Relaxed structures from a DFT study of SiMe3(NEt2) adsorbed on hydroxylated monoclinic HfO2(-111), with 2.3 terminal OH and 2.3 bridging OH per nm²

They can include metastable forms and reference structures, such as a clean host or a free molecule. Learned potentials proposed many of the starting structures, and made any amorphous part.

A slab (C7H31Hf36NO78Si), relaxed in r2SCAN+rVV10 with the first 45 atoms held:
154
Lattice="11.8704 0 0 -4.9449 11.0328 0 0 0 32" pbc="T T F"
H 5.751 0.775 5.004
H 0.148 4.439 5
H 6.411 8.122 5.001
O 6.536 0.742 5.556
O 0.933 4.409 5.553
O 7.196 8.091 5.554
H 7.313 2.317 5.789
H 1.708 5.995 5.787
H -3.897 9.674 5.787
O 7.827 3.063 6.194
O 2.221 6.74 6.193
O -3.384 10.418 6.194
O 10.59 0.437 6.717
O 4.985 4.115 6.717
O -0.62 7.793 6.717
O 4.18 0.523 6.891
O -1.425 4.201 6.891
O 4.84 7.878 6.891
O 1.743 1.992 7.309
Hf 9.5 2.307 7.263
O 8.008 5.67 7.308
Hf 3.895 5.984 7.263
O 2.403 9.348 7.307
Hf -1.71 9.662 7.263
Hf 6.26 0.164 7.485
O 8.253 0.694 7.528
Hf 3.756 2.563 7.468
Hf 0.655 3.841 7.484
O 2.648 4.372 7.528
Hf -1.849 6.241 7.467
Hf 6.92 7.519 7.484
O -2.957 8.05 7.527
Hf 4.416 9.918 7.467
Hf 0.508 0.409 7.787
Hf 6.774 4.087 7.787
Hf 1.168 7.764 7.787
O 5.817 2.115 8.188
O 0.213 5.793 8.187
O 6.478 9.47 8.187
O -0.555 2.245 8.378
O 5.71 5.923 8.378
O 0.104 9.6 8.378
O 8.502 3.201 8.729
O 2.897 6.879 8.728
O -2.708 10.556 8.728
O 3.7 2.764 9.434
O -1.908 6.444 9.434
O 4.36 10.126 9.438
O 6.616 0.146 9.791
O 1.008 3.826 9.784
O 7.271 7.505 9.788
O 0.205 0.299 9.941
O 6.471 3.977 9.938
O 0.865 7.653 9.938
Hf 5.495 1.975 10.297
Hf -0.116 5.654 10.295
Hf 6.147 9.336 10.303
Hf 5.997 5.955 10.544
Hf 0.394 9.631 10.546
O 4.227 0.412 10.621
Hf -0.267 2.277 10.55
O -1.381 4.091 10.616
O 4.883 7.768 10.619
O 9.63 1.681 10.687
O 4.019 5.359 10.672
O -1.586 9.036 10.673
Hf 8.512 3.495 10.753
Hf 2.905 7.17 10.751
Hf -2.698 10.848 10.75
Hf 8.366 0.115 10.999
Hf 2.756 3.796 10.982
Hf -2.852 7.475 10.985
O 1.775 1.793 11.351
O 8.033 5.474 11.355
O 2.431 9.146 11.357
O 7.243 1.951 11.501
O 1.626 5.624 11.506
O -3.976 9.307 11.507
O 4.554 3.015 11.84
O -1.055 6.683 11.848
O 5.208 10.351 11.866
O -0.265 2.556 12.577
O 5.985 6.215 12.577
O 0.373 9.872 12.578
O 8.801 3.541 12.929
O 3.192 7.185 12.915
O -2.401 10.877 12.92
O 2.432 3.659 13.081
O -3.184 7.343 13.081
O 3.076 11.002 13.098
Hf 1.478 1.68 13.5
Hf 7.734 5.364 13.51
Hf 2.127 9.026 13.507
O 5.592 1.385 13.704
Hf 7.595 1.924 13.809
Hf 4.5 3.207 13.803
O -0.012 5.072 13.762
Hf 1.983 5.6 13.804
Hf -1.112 6.896 13.809
O 6.257 8.746 13.775
Hf -3.622 9.284 13.807
Hf 5.149 10.562 13.843
O 0.248 0.097 13.994
Hf -1.265 3.469 14.045
O 6.506 3.774 14.008
Hf 5 7.138 14.038
O 0.903 7.445 14.018
Hf -0.595 10.825 14.032
O 9.677 1.569 14.346
O 4.056 5.243 14.418
O -1.547 8.923 14.413
O 3.271 1.663 14.574
O -2.348 5.365 14.572
O 3.907 8.983 14.562
O 0.452 2.705 15.087
O 6.68 6.389 15.108
O 1.083 10.076 15.103
H 0.965 3.46 15.482
H 7.198 7.14 15.5
H 1.6 10.826 15.499
O 7.296 1.373 15.719
O 1.708 5.002 15.742
O -3.884 8.691 15.745
H -3.065 8.633 16.246
H 10.966 0.354 16.345
H 2.521 4.951 16.253
H 7.974 1.557 16.402
H 9.567 3.655 16.377
H 4.454 10.483 16.36
H -1.046 2.478 16.797
H 6.824 3.547 16.856
C 5.331 10.785 16.945
C 10.052 3.12 17.221
H 5.861 9.877 17.243
H 7.927 4.817 17.386
H -0.374 4.685 17.533
C 7.274 4.015 17.733
N 9.056 2.263 17.857
C -1.155 4.173 18.102
H 6.479 4.48 18.321
Si 9.635 0.708 18.425
H -1.866 4.924 18.45
H 2.402 10.792 18.462
C 8.007 2.989 18.587
H 7.288 2.25 18.946
H -0.692 3.712 18.976
H 0.031 1.332 19.236
C 3.246 10.816 19.157
H 3.539 9.782 19.353
H 8.419 3.485 19.479
C 11.016 0.868 19.678
H 6.37 10.916 20.048
H 7.846 0.21 20.101
H 10.715 1.47 20.539

A slab (C7H31Hf36NO78Si), relaxed in r2SCAN+rVV10 with the first 45 atoms held:
154
Lattice="11.8704 0 0 -4.9449 11.0328 0 0 0 32" pbc="T T F"
H 5.751 0.775 5.004
H 0.148 4.439 5
H 6.411 8.122 5.001
O 6.536 0.742 5.556
O 0.933 4.409 5.553
O 7.196 8.091 5.554
H 7.313 2.317 5.789
H 1.708 5.995 5.787
H -3.897 9.674 5.787
O 7.827 3.063 6.194
O 2.221 6.74 6.193
O -3.384 10.418 6.194
O 10.59 0.437 6.717
O 4.985 4.115 6.717
O -0.62 7.793 6.717
O 4.18 0.523 6.891
O -1.425 4.201 6.891
O 4.84 7.878 6.891
O 1.743 1.992 7.309
Hf 9.5 2.307 7.263
O 8.008 5.67 7.308
Hf 3.895 5.984 7.263
O 2.403 9.348 7.307
Hf -1.71 9.662 7.263
Hf 6.26 0.164 7.485
O 8.253 0.694 7.528
Hf 3.756 2.563 7.468
Hf 0.655 3.841 7.484
O 2.648 4.372 7.528
Hf -1.849 6.241 7.467
Hf 6.92 7.519 7.484
O -2.957 8.05 7.527
Hf 4.416 9.918 7.467
Hf 0.508 0.409 7.787
Hf 6.774 4.087 7.787
Hf 1.168 7.764 7.787
O 5.817 2.115 8.188
O 0.213 5.793 8.187
O 6.478 9.47 8.187
O -0.555 2.245 8.378
O 5.71 5.923 8.378
O 0.104 9.6 8.378
O 8.502 3.201 8.729
O 2.897 6.879 8.728
O -2.708 10.556 8.728
O 3.697 2.765 9.435
O -1.906 6.444 9.435
O 4.359 10.12 9.435
O 6.613 0.148 9.786
O 1.007 3.826 9.788
O 7.274 7.502 9.789
O 0.205 0.299 9.938
O 6.469 3.975 9.938
O 0.866 7.655 9.94
Hf 5.49 1.976 10.296
Hf -0.116 5.655 10.298
Hf 6.153 9.332 10.297
Hf -0.268 2.276 10.547
Hf 5.997 5.952 10.545
O 4.224 0.414 10.617
O -1.381 4.09 10.622
O 4.886 7.768 10.621
Hf 0.393 9.633 10.551
O 9.624 1.681 10.675
O 4.018 5.358 10.674
O -1.582 9.037 10.683
Hf 8.51 3.493 10.752
Hf 2.906 7.171 10.751
Hf -2.699 10.851 10.753
Hf 8.361 0.118 10.986
Hf 2.754 3.796 10.986
Hf -2.848 7.473 10.99
O 1.767 1.795 11.356
O 8.034 5.468 11.354
O 2.433 9.148 11.355
O 7.234 1.949 11.507
O 1.63 5.629 11.507
O -3.97 9.307 11.502
O 4.55 3.007 11.848
O 5.214 10.369 11.845
O -1.055 6.679 11.853
O -0.282 2.53 12.581
O 5.979 6.197 12.576
O 0.393 9.909 12.579
O 8.8 3.518 12.922
O 3.198 7.199 12.922
O -2.41 10.893 12.927
O 2.421 3.66 13.082
O -3.19 7.324 13.081
O 3.09 11.013 13.085
Hf 1.468 1.68 13.514
Hf 7.731 5.355 13.509
Hf 2.133 9.035 13.508
O 6.25 8.742 13.718
O 5.594 1.392 13.752
Hf 7.589 1.923 13.808
Hf 4.493 3.213 13.811
O -0.01 5.067 13.759
Hf 1.983 5.604 13.803
Hf -1.116 6.888 13.82
Hf -3.618 9.272 13.81
Hf 5.157 10.562 13.809
O 0.244 0.088 14.022
Hf -1.263 3.462 14.04
O 6.508 3.769 14.016
Hf 5.008 7.143 14.033
O 0.905 7.449 14.008
Hf -0.607 10.827 14.045
O -1.536 8.92 14.339
O 9.661 1.566 14.415
O 4.054 5.243 14.412
O 3.261 1.677 14.574
O -2.349 5.331 14.571
O 3.925 9.018 14.577
O 0.415 2.71 15.108
O 6.685 6.397 15.097
O 1.093 10.06 15.098
H 0.932 3.462 15.501
H 7.208 7.173 15.459
H 1.607 10.815 15.494
O 7.305 1.323 15.738
O 1.71 5.01 15.739
O 7.986 8.639 15.701
H 2.523 4.941 16.247
H 8.104 1.282 16.27
H -3.154 8.515 16.347
H -0.35 8.353 16.399
H -1.015 6.728 16.594
H -2.402 10.656 16.607
H -0.618 10.457 16.735
H 8.669 5.44 16.951
C -0.71 7.636 17.14
C -1.548 10.623 17.289
H 1.283 6.913 17.469
H 3.479 0.566 17.769
H 6.811 7.86 17.815
N -1.917 8.179 17.783
H -1.874 4.954 18.015
C 9.002 5.406 17.99
C 0.442 7.265 18.067
C -1.738 9.528 18.336
H 8.325 4.744 18.535
H 0.773 8.124 18.654
H 0.163 6.465 18.756
Si -2.9 7.098 18.773
C 7.223 7.755 18.82
H -2.632 9.768 18.919
H -0.896 9.562 19.041
H 7.152 8.727 19.313
H 6.591 7.062 19.382
C -2.28 7.007 20.541
H -1.29 6.552 20.615
H -2.224 7.998 20.997
H 8.906 6.41 21.151

A slab (C7H31Hf36NO78Si), relaxed in r2SCAN+rVV10 with the first 45 atoms held:
154
Lattice="11.8704 0 0 -4.9449 11.0328 0 0 0 32" pbc="T T F"
H 5.751 0.775 5.004
H 0.148 4.439 5
H 6.411 8.122 5.001
O 6.536 0.742 5.556
O 0.933 4.409 5.553
O 7.196 8.091 5.554
H 7.313 2.317 5.789
H 1.708 5.995 5.787
H -3.897 9.674 5.787
O 7.827 3.063 6.194
O 2.221 6.74 6.193
O -3.384 10.418 6.194
O 10.59 0.437 6.717
O 4.985 4.115 6.717
O -0.62 7.793 6.717
O 4.18 0.523 6.891
O -1.425 4.201 6.891
O 4.84 7.878 6.891
O 1.743 1.992 7.309
Hf 9.5 2.307 7.263
O 8.008 5.67 7.308
Hf 3.895 5.984 7.263
O 2.403 9.348 7.307
Hf -1.71 9.662 7.263
Hf 6.26 0.164 7.485
O 8.253 0.694 7.528
Hf 3.756 2.563 7.468
Hf 0.655 3.841 7.484
O 2.648 4.372 7.528
Hf -1.849 6.241 7.467
Hf 6.92 7.519 7.484
O -2.957 8.05 7.527
Hf 4.416 9.918 7.467
Hf 0.508 0.409 7.787
Hf 6.774 4.087 7.787
Hf 1.168 7.764 7.787
O 5.817 2.115 8.188
O 0.213 5.793 8.187
O 6.478 9.47 8.187
O -0.555 2.245 8.378
O 5.71 5.923 8.378
O 0.104 9.6 8.378
O 8.502 3.201 8.729
O 2.897 6.879 8.728
O -2.708 10.556 8.728
O 3.697 2.764 9.434
O -1.907 6.444 9.435
O 4.361 10.124 9.437
O 6.614 0.147 9.789
O 1.007 3.824 9.785
O 7.272 7.506 9.79
O 0.205 0.297 9.94
O 6.47 3.979 9.938
O 0.865 7.653 9.939
Hf 5.491 1.976 10.295
Hf -0.115 5.654 10.296
Hf 6.149 9.334 10.301
Hf -0.267 2.275 10.547
Hf 0.391 9.632 10.543
O 4.223 0.412 10.616
O -1.379 4.091 10.619
Hf 5.996 5.957 10.554
O 4.882 7.769 10.616
O 9.627 1.682 10.679
O 4.02 5.357 10.678
O -1.587 9.035 10.674
Hf 8.511 3.498 10.75
Hf 2.907 7.168 10.752
Hf -2.701 10.848 10.753
Hf 8.365 0.119 10.99
Hf 2.754 3.793 10.984
Hf -2.85 7.474 10.988
O 1.769 1.79 11.357
O 8.034 5.475 11.354
O 2.431 9.146 11.354
O 7.237 1.956 11.498
O 1.628 5.623 11.505
O -3.977 9.304 11.514
O 4.548 3.006 11.841
O -1.052 6.683 11.851
O 5.213 10.357 11.862
O -0.277 2.535 12.579
O 5.986 6.23 12.585
O 0.373 9.885 12.572
O 8.805 3.527 12.918
O 3.198 7.184 12.922
O -2.407 10.876 12.923
O 2.423 3.652 13.081
O -3.175 7.338 13.086
O 3.079 11.026 13.079
Hf 1.469 1.677 13.515
Hf 7.735 5.36 13.507
Hf 2.126 9.032 13.494
O 5.594 1.388 13.729
Hf 7.589 1.933 13.794
Hf 4.494 3.206 13.804
O -0.005 5.069 13.756
Hf 1.989 5.595 13.802
Hf -1.107 6.887 13.816
O 6.259 8.747 13.799
Hf -3.619 9.278 13.813
Hf 5.148 10.573 13.833
O 0.248 0.092 14.013
Hf -1.26 3.466 14.038
O 6.504 3.773 13.988
O 0.909 7.444 14.018
Hf -0.6 10.824 14.032
Hf 4.995 7.146 14.065
O 9.655 1.579 14.406
O 4.066 5.227 14.4
O -1.539 8.924 14.414
O 3.906 9.027 14.513
O 3.263 1.66 14.577
O -2.339 5.34 14.572
O 0.414 2.707 15.103
O 6.708 6.366 15.095
O 1.086 10.075 15.09
H 0.937 3.455 15.499
H 7.23 7.107 15.499
H 1.605 10.823 15.483
O 7.283 1.376 15.731
O 1.735 4.972 15.732
O -3.866 8.661 15.747
H 2.551 4.887 16.234
H 8.058 1.38 16.298
H -3.051 8.611 16.254
H 5.908 9.784 16.317
H 3.379 7.152 16.359
H 5.086 7.669 16.487
H 0.83 8.225 16.674
H 4.556 10.918 16.68
C 4.182 7.406 17.068
C 5.402 10.365 17.096
H 4.905 5.374 17.259
H 11.084 0.048 17.468
H 1.203 6.719 17.523
C 0.974 7.778 17.661
N 3.796 8.586 17.808
H 1.719 10.998 17.771
C 4.514 6.17 17.899
H 0.023 7.839 18.201
C 4.908 9.439 18.209
H 3.623 5.806 18.415
Si 2.264 8.716 18.626
H 5.752 8.835 18.572
H 5.27 6.399 18.652
C 1.796 10.522 18.75
H 4.591 10.053 19.058
H 0.821 10.612 19.239
H 7.448 0.066 19.351
H 2.548 6.965 20.385
C 2.356 8.04 20.375
H 1.421 8.214 20.914
H 3.155 8.521 20.945

A slab (C7H31Hf36NO78Si), relaxed in r2SCAN+rVV10 with the first 45 atoms held:
154
Lattice="11.8704 0 0 -4.9449 11.0328 0 0 0 32" pbc="T T F"
H 5.751 0.775 5.004
H 0.148 4.439 5
H 6.411 8.122 5.001
O 6.536 0.742 5.556
O 0.933 4.409 5.553
O 7.196 8.091 5.554
H 7.313 2.317 5.789
H 1.708 5.995 5.787
H -3.897 9.674 5.787
O 7.827 3.063 6.194
O 2.221 6.74 6.193
O -3.384 10.418 6.194
O 10.59 0.437 6.717
O 4.985 4.115 6.717
O -0.62 7.793 6.717
O 4.18 0.523 6.891
O -1.425 4.201 6.891
O 4.84 7.878 6.891
O 1.743 1.992 7.309
Hf 9.5 2.307 7.263
O 8.008 5.67 7.308
Hf 3.895 5.984 7.263
O 2.403 9.348 7.307
Hf -1.71 9.662 7.263
Hf 6.26 0.164 7.485
O 8.253 0.694 7.528
Hf 3.756 2.563 7.468
Hf 0.655 3.841 7.484
O 2.648 4.372 7.528
Hf -1.849 6.241 7.467
Hf 6.92 7.519 7.484
O -2.957 8.05 7.527
Hf 4.416 9.918 7.467
Hf 0.508 0.409 7.787
Hf 6.774 4.087 7.787
Hf 1.168 7.764 7.787
O 5.817 2.115 8.188
O 0.213 5.793 8.187
O 6.478 9.47 8.187
O -0.555 2.245 8.378
O 5.71 5.923 8.378
O 0.104 9.6 8.378
O 8.502 3.201 8.729
O 2.897 6.879 8.728
O -2.708 10.556 8.728
O 3.698 2.768 9.434
O -1.904 6.451 9.439
O 4.361 10.122 9.434
O 6.614 0.146 9.783
O 1.006 3.832 9.789
O 7.279 7.503 9.793
O 0.205 0.299 9.94
O 6.471 3.978 9.939
O 0.866 7.654 9.941
Hf 5.492 1.976 10.294
Hf -0.121 5.661 10.307
Hf 6.155 9.331 10.296
Hf -0.269 2.281 10.549
Hf 6 5.956 10.544
Hf 0.394 9.632 10.545
O 4.224 0.414 10.613
O -1.383 4.091 10.613
O 4.885 7.769 10.609
O 9.627 1.679 10.679
O 4.02 5.36 10.676
O -1.582 9.037 10.687
Hf -2.699 10.852 10.749
Hf 8.512 3.491 10.753
Hf 2.908 7.173 10.75
Hf 8.361 0.117 10.983
Hf 2.755 3.797 10.982
Hf -2.839 7.47 11.004
O 1.766 1.8 11.349
O 8.036 5.468 11.359
O 2.434 9.149 11.353
O 7.234 1.946 11.5
O 1.63 5.629 11.513
O -3.971 9.307 11.509
O 4.55 3.006 11.845
O 5.21 10.357 11.846
O -1.056 6.669 11.877
O -0.278 2.556 12.582
O 5.983 6.22 12.573
O 0.396 9.91 12.571
O 8.803 3.505 12.918
O 3.209 7.205 12.917
O -2.409 10.898 12.912
O 2.427 3.662 13.08
O -3.183 7.338 13.101
O 3.087 11.014 13.083
Hf 1.472 1.687 13.503
Hf 7.73 5.352 13.501
Hf 2.134 9.038 13.506
O 5.601 1.398 13.743
O 6.258 8.749 13.749
Hf 7.593 1.923 13.805
Hf 4.497 3.214 13.806
O -0.005 5.072 13.806
Hf 1.989 5.608 13.791
Hf -3.617 9.293 13.798
Hf 5.155 10.564 13.808
Hf -1.117 6.893 13.867
O 0.241 0.101 13.994
O 6.507 3.772 14.004
Hf 5.009 7.148 14.038
O 0.912 7.455 13.975
Hf -0.6 10.834 14.022
Hf -1.266 3.461 14.06
O 9.671 1.555 14.405
O 4.063 5.248 14.403
O -1.549 8.955 14.372
O -2.365 5.316 14.54
O 3.266 1.67 14.57
O 3.921 9.019 14.578
O 0.442 2.702 15.099
O 6.687 6.39 15.101
O 1.067 10.064 15.105
H 0.967 3.447 15.489
H 7.203 7.138 15.498
H 1.586 10.809 15.507
O 7.313 1.344 15.737
O 1.754 5.006 15.74
O -3.893 8.717 15.736
H 2.589 4.952 16.214
H -0.18 6.172 16.216
H 8.108 1.317 16.276
H -3.103 8.705 16.283
H -0.374 7.939 16.413
H -1.829 6.869 16.479
H 9.694 4.117 16.624
C -0.762 6.961 16.708
H 10.371 2.467 16.875
C 10.022 3.379 17.368
H 0.11 4.236 17.599
H 9.137 3.128 17.956
C -0.743 3.979 18.236
H 1.849 6.056 18.409
H 1.696 7.809 18.494
Si -0.531 6.709 18.556
H -0.373 3.215 18.933
C 1.303 6.869 18.893
N -1.176 5.163 18.968
H -1.109 9.014 19.186
H -2.545 7.988 19.265
C -1.475 8.027 19.482
H 1.524 6.834 19.962
H 9.318 4.034 20.054
C -1.886 4.891 20.208
H -2.539 5.737 20.44
H -1.348 7.947 20.564
H -0.291 3.788 21.19
C -0.969 4.618 21.398
H -0.361 5.497 21.621
H -1.546 4.366 22.291

The free adsorbate (C7H19NSi), relaxed in r2SCAN+rVV10:
28
C7H19NSi
Si 0.24 -1.244 0.214
C -1.178 -2.083 1.094
H -2.093 -2.078 0.497
H -1.401 -1.625 2.06
H -0.916 -3.127 1.281
C 0.623 -2.179 -1.364
H -0.255 -2.228 -2.012
H 1.427 -1.71 -1.935
H 0.937 -3.203 -1.144
C 1.771 -1.313 1.296
H 2.615 -0.8 0.828
H 2.082 -2.345 1.481
H 1.595 -0.839 2.265
C -2.193 1.739 -0.785
C -1.39 1.064 0.322
N -0.192 0.389 -0.15
C 0.798 1.233 -0.803
C 1.366 2.339 0.082
H -3.113 2.163 -0.379
H -1.637 2.554 -1.251
H -2.455 1.02 -1.563
H -1.148 1.812 1.092
H -2.023 0.324 0.814
H 1.62 0.593 -1.138
H 0.383 1.678 -1.718
H 0.598 3.061 0.364
H 1.789 1.921 0.997
H 2.151 2.883 -0.446
